Relaxed crystal structures

BaTh(PO4)2 (C2/c), relaxed in r2SCAN:
{"group": "C2/c", "cell": {"a": 12.769, "b": 5.453, "c": 9.544, "beta": 101.76}, "sites": [["Ba", "4c", 0.25, 0.25, 0], ["Th", "4e", 0, 0.1774, 0.25], ["P", "8f", 0.0919, 0.2654, 0.6089], ["O", "8f", 0.0267, 0.1905, 0.9116], ["O", "8f", 0.1112, 0.4819, 0.1801], ["O", "8f", 0.1274, 0.2775, 0.4641], ["O", "8f", 0.1537, 0.0603, 0.7034]]}

Ba2UO2(PO4)2 (C2/m), relaxed in r2SCAN:
{"group": "C2/m", "cell": {"a": 12.634, "b": 5.457, "c": 7.004, "beta": 103.1}, "sites": [["Ba", "4i", 0.3382, 0, 0.2942], ["U", "2a", 0, 0, 0], ["P", "4i", 0.3518, 0, 0.7758], ["O", "4i", 0.0302, 0, 0.7625], ["O", "4i", 0.244, 0, 0.6264], ["O", "4i", 0.4486, 0, 0.6811], ["O", "8j", 0.1425, 0.2733, 0.0845]]}

Ba2NbO(PO4)2F (P21), relaxed in r2SCAN:
{"group": "P2_1", "cell": {"a": 7.099, "b": 7.197, "c": 9.028, "beta": 90.75}, "sites": [["Ba", "2a", 0.1694, 0, 0.0663], ["Ba", "2a", 0.1725, 0.2166, 0.5733], ["Nb", "2a", 0.4757, 0.3561, 0.2517], ["P", "2a", 0.3025, 0.7186, 0.4269], ["P", "2a", 0.3052, 0.5054, 0.9273], ["O", "2a", 0.1778, 0.5785, 0.5026], ["O", "2a", 0.1783, 0.642, 0.0049], ["O", "2a", 0.1885, 0.8758, 0.359], ["O", "2a", 0.1927, 0.3457, 0.8616], ["O", "2a", 0.2401, 0.2838, 0.2681], ["O", "2a", 0.4302, 0.6032, 0.8093], ["O", "2a", 0.4334, 0.6238, 0.3103], ["O", "2a", 0.4526, 0.8018, 0.5382], ["O", "2a", 0.4598, 0.4262, 0.0373], ["F", "2a", 0.2422, 0.9468, 0.7714]]}
